Relaxed structures: Ti2Ni3

A uniaxial stress strained Ti2Ni3 along [100]. Positive strain is tensile. Indices refer to the conventional cell of the ordered crystal (Cmcm). The atoms and the rest of the lattice relaxed, so that the only stress is the imposed one.

Ti2Ni3 (Cmcm), relaxed in PBEsol (Quantum ESPRESSO):
{"group": "Cmcm", "cell": {"a": 13.161, "b": 4.414, "c": 4.274}, "sites": [["Ni", "4c", 0, 0.299, 0.25], ["Ni", "8g", 0.2004, 0.2986, 0.25], ["Ti", "8g", 0.1091, 0.2278, 0.75]]}

Ti2Ni3 (Cmcm), relaxed in SG4 (VASP):
{"group": "Cmcm", "cell": {"a": 13.187, "b": 4.413, "c": 4.279}, "sites": [["Ni", "4c", 0, 0.2979, 0.25], ["Ni", "8g", 0.2005, 0.2981, 0.25], ["Ti", "8g", 0.109, 0.2278, 0.75]]}

Ti2Ni3 (Cmcm), +1% uniaxial strain along [100], relaxed in r2SCAN (VASP):
{"group": "Cmcm", "cell": {"a": 13.4, "b": 4.406, "c": 4.298}, "sites": [["Ni", "4c", 0, 0.2937, 0.25], ["Ni", "8g", 0.1999, 0.2919, 0.25], ["Ti", "8g", 0.1095, 0.2317, 0.75]]}

Ti2Ni3 (Cmcm), +1% uniaxial strain along [100], relaxed in PBEsol (Quantum ESPRESSO):
{"group": "Cmcm", "cell": {"a": 13.292, "b": 4.397, "c": 4.265}, "sites": [["Ni", "4c", 0, 0.2974, 0.25], ["Ni", "8g", 0.2003, 0.2967, 0.25], ["Ti", "8g", 0.1091, 0.2293, 0.75]]}

Ti2Ni3 (Cmcm), +1% uniaxial strain along [100], relaxed in SG4 (VASP):
{"group": "Cmcm", "cell": {"a": 13.319, "b": 4.395, "c": 4.271}, "sites": [["Ni", "4c", 0, 0.296, 0.25], ["Ni", "8g", 0.2004, 0.2958, 0.25], ["Ti", "8g", 0.1091, 0.2294, 0.75]]}

Ti2Ni3 (Cmcm), +2% uniaxial strain along [100], relaxed in r2SCAN (VASP):
{"group": "Cmcm", "cell": {"a": 13.532, "b": 4.388, "c": 4.291}, "sites": [["Ni", "4c", 0, 0.2915, 0.25], ["Ni", "8g", 0.1997, 0.289, 0.25], ["Ti", "8g", 0.1095, 0.2334, 0.75]]}

Ti2Ni3 (Cmcm), +2% uniaxial strain along [100], relaxed in PBEsol (Quantum ESPRESSO):
{"group": "Cmcm", "cell": {"a": 13.424, "b": 4.38, "c": 4.257}, "sites": [["Ni", "4c", 0, 0.2958, 0.25], ["Ni", "8g", 0.2002, 0.2947, 0.25], ["Ti", "8g", 0.1092, 0.2307, 0.75]]}

Ti2Ni3 (Cmcm), +2% uniaxial strain along [100], relaxed in SG4 (VASP):
{"group": "Cmcm", "cell": {"a": 13.451, "b": 4.378, "c": 4.263}, "sites": [["Ni", "4c", 0, 0.2943, 0.25], ["Ni", "8g", 0.2004, 0.2937, 0.25], ["Ti", "8g", 0.1091, 0.2309, 0.75]]}

Ti2Ni3 (Cmcm), +3% uniaxial strain along [100], relaxed in r2SCAN (VASP):
{"group": "Cmcm", "cell": {"a": 13.665, "b": 4.37, "c": 4.284}, "sites": [["Ni", "4c", 0, 0.2895, 0.25], ["Ni", "8g", 0.1995, 0.286, 0.25], ["Ti", "8g", 0.1094, 0.235, 0.75]]}

Ti2Ni3 (Cmcm), +3% uniaxial strain along [100], relaxed in PBEsol (Quantum ESPRESSO):
{"group": "Cmcm", "cell": {"a": 13.556, "b": 4.364, "c": 4.248}, "sites": [["Ni", "4c", 0, 0.2944, 0.25], ["Ni", "8g", 0.2001, 0.2926, 0.25], ["Ti", "8g", 0.1092, 0.2322, 0.75]]}

Ti2Ni3 (Cmcm), +3% uniaxial strain along [100], relaxed in SG4 (VASP):
{"group": "Cmcm", "cell": {"a": 13.583, "b": 4.361, "c": 4.254}, "sites": [["Ni", "4c", 0, 0.2927, 0.25], ["Ni", "8g", 0.2003, 0.2916, 0.25], ["Ti", "8g", 0.1091, 0.2324, 0.75]]}

Ti2Ni3 (Cmcm), +3% uniaxial strain along [100], other dimensions held, relaxed in r2SCAN (VASP):
{"group": "Cmcm", "cell": {"a": 13.665, "b": 4.425, "c": 4.304}, "sites": [["Ni", "4c", 0, 0.293, 0.25], ["Ni", "8g", 0.1995, 0.2891, 0.25], ["Ti", "8g", 0.1096, 0.2344, 0.75]]}

Ti2Ni3 (Cmcm), +3% uniaxial strain along [100], other dimensions held, relaxed in PBEsol (Quantum ESPRESSO):
{"group": "Cmcm", "cell": {"a": 13.556, "b": 4.414, "c": 4.274}, "sites": [["Ni", "4c", 0, 0.2967, 0.25], ["Ni", "8g", 0.2001, 0.2944, 0.25], ["Ti", "8g", 0.1094, 0.2321, 0.75]]}

Ti2Ni3 (Cmcm), +3% uniaxial strain along [100], other dimensions held, relaxed in SG4 (VASP):
{"group": "Cmcm", "cell": {"a": 13.583, "b": 4.413, "c": 4.279}, "sites": [["Ni", "4c", 0, 0.2954, 0.25], ["Ni", "8g", 0.2003, 0.2939, 0.25], ["Ti", "8g", 0.1093, 0.2321, 0.75]]}
